Relaxed crystal structures

CsSb2 (C2/m), relaxed in r2SCAN+rVV10:
{"group": "C2/m", "cell": {"a": 14.587, "b": 4.183, "c": 8.795, "beta": 105.86}, "sites": [["Cs", "4i", 0.8346, 0, 0.2979], ["Sb", "4i", 0.0924, 0, 0.11], ["Sb", "4i", 0.5648, 0, 0.3105]]}

Cs3Sb7 (R3m), relaxed in r2SCAN+rVV10:
{"group": "R3m", "cell": {"a": 11.041, "c": 13.955}, "sites": [["Cs", "9b", 0.1798, -0.1798, 0.333], ["Sb", "3a", 0, 0, 0.1661], ["Sb", "9b", 0.1304, -0.1304, 0.0745], ["Sb", "9b", 0.0882, -0.0882, 0.8864]]}

Cs3Sb7 (R3c), relaxed in r2SCAN+rVV10:
{"group": "R3c", "cell": {"a": 14.63, "c": 14.736}, "sites": [["Cs", "18b", 0.327, 0.2664, 0.279], ["Sb", "6a", 0, 0, 0.3144], ["Sb", "18b", 0.0322, 0.184, 0.2253], ["Sb", "18b", 0.0061, 0.1181, 0.0473]]}

Cs2Sb (I4/m), relaxed in r2SCAN+rVV10:
{"group": "I4/m", "cell": {"a": 8.77, "c": 8.252}, "sites": [["Cs", "8h", 0.3502, 0.199, 0], ["Sb", "4e", 0, 0, 0.1776]]}

Cs3BiSb6 (R3c), relaxed in r2SCAN+rVV10:
{"group": "R3c", "cell": {"a": 14.698, "c": 14.784}, "sites": [["Cs", "18b", 0.3264, 0.2646, 0.279], ["Bi", "6a", 0, 0, 0.3218], ["Sb", "18b", 0.0342, 0.1877, 0.2263], ["Sb", "18b", 0.007, 0.1182, 0.0506]]}

Cs3Sb7 (P21), relaxed in r2SCAN+rVV10:
{"group": "P2_1", "cell": {"a": 7.554, "b": 12.854, "c": 10.052, "beta": 65.95}, "sites": [["Cs", "2a", 0.1708, 0.298, 0.8239], ["Cs", "2a", 0.2315, 0.6171, 0.8487], ["Cs", "2a", 0.1822, -0.0785, 0.3769], ["Sb", "2a", 0.6005, 0.1138, 0.7065], ["Sb", "2a", 0.5856, -0.0464, 0.5234], ["Sb", "2a", 0.6793, 0.785, 0.6511], ["Sb", "2a", 0.9524, 0.0756, 0.7249], ["Sb", "2a", 0.3447, 0.0379, 0.9826], ["Sb", "2a", 0.9144, 0.8678, 0.7936], ["Sb", "2a", 0.4957, 0.8405, 0.96]]}

Cs3Sb7 (R-3), relaxed in r2SCAN+rVV10:
{"group": "R-3", "cell": {"a": 14.038, "c": 15.451}, "sites": [["Cs", "18f", 0.2587, 0.3383, 0.6759], ["Sb", "6c", 0, 0, 0.8705], ["Sb", "18f", 0.1989, 0.0531, 0.788], ["Sb", "18f", 0.1335, 0.0336, 0.6174]]}
